Relaxed crystal structures

Bi2O2(SeO3) (Aem2), relaxed in r2SCAN+D4:
{"group": "Aem2", "cell": {"a": 11.376, "b": 16.286, "c": 5.484}, "sites": [["Bi", "4c", 0.1197, 0.25, 0], ["Bi", "4c", 0.3778, 0.25, 0.4668], ["Bi", "8d", 0.1105, 0.0851, 0.4624], ["Se", "8d", 0.3594, 0.0859, 0.9527], ["O", "4a", 0, 0, 0.2491], ["O", "4c", 0.2043, 0.25, 0.3605], ["O", "8d", 0.0119, 0.1621, 0.1916], ["O", "8d", 0.2312, 0.0549, 0.0806], ["O", "8d", 0.3018, 0.1563, 0.751], ["O", "8d", 0.4213, 0.1465, 0.1704]]}

Bi(HSeO3)(SeO3) (Cc), relaxed in r2SCAN+D4:
{"group": "Cc", "cell": {"a": 5.594, "b": 6.796, "c": 15.122, "beta": 90.29}, "sites": [["Bi", "4a", 0, 0.209, 0], ["H", "4a", -0.0864, -0.1375, 0.7098], ["Se", "4a", 0.4793, 0.1171, 0.1328], ["Se", "4a", 0.4869, 0.2477, 0.8482], ["O", "4a", 0.2153, 0.1529, 0.4051], ["O", "4a", 0.2423, 0.2585, 0.6285], ["O", "4a", 0.2512, 0.3504, 0.9016], ["O", "4a", 0.2744, 0.2952, 0.1119], ["O", "4a", 0.4689, 0.0248, 0.0251], ["O", "4a", 0.5004, 0.4205, 0.7613]]}

LaBiO2I2 (Pmma), relaxed in r2SCAN+D4:
{"group": "Pmma", "cell": {"a": 5.765, "b": 5.758, "c": 9.361}, "sites": [["La", "2e", 0.25, 0, 0.1367], ["Bi", "2f", 0.25, 0.5, 0.8794], ["O", "4g", 0, 0.2573, 0], ["I", "2f", 0.25, 0.5, 0.3316], ["I", "2e", 0.25, 0, 0.6735]]}

Bi2O2BrCl (P4/nmm), relaxed in r2SCAN+D4:
{"group": "P4/nmm", "origin": 1, "cell": {"a": 3.904, "c": 15.708}, "sites": [["Bi", "2c", 0, 0.5, 0.8444], ["Bi", "2c", 0, 0.5, 0.3148], ["O", "4f", 0, 0, 0.2352], ["Cl", "2c", 0, 0.5, 0.0706], ["Br", "2c", 0, 0.5, 0.5853]]}
